Relaxed point defects in CdSiN2 (Pna21)

Each is one defect in a periodic cell, named by the atoms that it adds and removes. Nearby atoms may have rearranged, and its site needn't be the most stable one. Unless it was free, the lattice is the bulk crystal's, which may come from another functional.

One N vacancy (Cd16N31Si16, net moment 0.8 μB), relaxed in r2SCAN:
63
Lattice="-5.3794 -6.7145 5.2495 5.3794 -6.7145 5.2495 5.3794 6.7145 5.2495" pbc="T T T"
Cd 2.293 -2.523 2.617
Cd -0.402 -0.844 2.609
Si 2.362 0.848 2.634
N -0.194 -3.9 4.343
N 2.475 0.545 4.346
N -0.669 -1.147 4.849
N 4.696 -1.094 4.784
N 2.024 -2.218 4.857
N 4.707 5.576 4.874
Cd 0.4 -5.905 5.201
Cd -2.271 -4.192 5.228
Si 3.02 -0.83 5.239
Cd 3.09 2.537 5.216
Cd 3.11 -4.189 5.25
Si 0.34 -2.524 5.252
N -2.493 -7.241 6.964
N 2.901 -7.225 6.97
N 0.203 -2.803 6.967
N 2.936 -0.546 6.964
N 5.593 3.875 6.972
N 6.056 -5.55 7.495
N 0.69 -5.531 7.458
N -2.041 -4.465 7.48
N 3.41 -4.452 7.509
N 6.041 1.1 7.492
N 3.37 2.207 7.472
Cd 2.32 -9.243 7.822
Cd -0.39 -7.498 7.799
Cd 7.39 -2.572 7.779
Cd 5.024 -1.015 7.769
Si 2.366 -5.85 7.88
Si -0.347 -4.171 7.872
Cd 2.267 -2.511 7.872
Cd -0.451 -0.855 7.884
Si 2.377 0.827 7.886
Si 7.727 0.818 7.888
Si 5.049 2.497 7.879
Si 5.067 -4.229 8.037
N -0.19 -10.594 9.62
N 2.491 -6.164 9.594
N -0.207 -3.887 9.589
N 2.504 0.534 9.599
N 7.873 0.539 9.603
N 5.158 -3.963 9.735
N 2.04 -8.919 10.066
N 2.011 -2.215 10.108
N 7.385 -2.221 10.114
N 4.706 -1.174 10.09
Si 0.353 -9.147 10.388
Cd 0.416 -12.599 10.494
Si 3.037 -7.539 10.501
Cd 0.407 -5.856 10.495
Cd 3.055 -4.187 10.535
Si 0.332 -2.52 10.51
Si 5.716 -2.532 10.55
Si 3.029 -0.845 10.5
Si 8.4 -0.84 10.505
Cd 5.799 -5.939 10.557
N 2.871 -7.285 12.223
N 5.587 -2.812 12.262
N 6.062 -5.592 12.774
N 3.367 -4.516 12.759
Si 5.051 -4.206 13.146
